Relaxed surfaces of Pt3AsTe (R-3m)

Miller indices refer to the conventional cell with roughly a = 3.8 Å, c = 48.3 Å. A slab's termination, or an adsorbate's site, needn't be the most stable one. Unless it was free, the lattice is the bulk crystal's, which may come from another functional.

A (0001) slab (2 As, 6 Pt and 2 Te atoms), relaxed in r2SCAN+D4:
10
Lattice="3.7442 0 0 -1.8721 3.2425 0 0 0 27.2978" pbc="T T F"
Te 0 0 7.127
Pt 0 2.162 8.52
Pt 1.872 1.081 10.115
As 0 0 11.561
Pt 1.872 1.081 12.827
Pt 0 2.162 14.471
As 0 0 15.737
Pt 0 2.162 17.182
Pt 1.872 1.081 18.778
Te 0 0 20.171
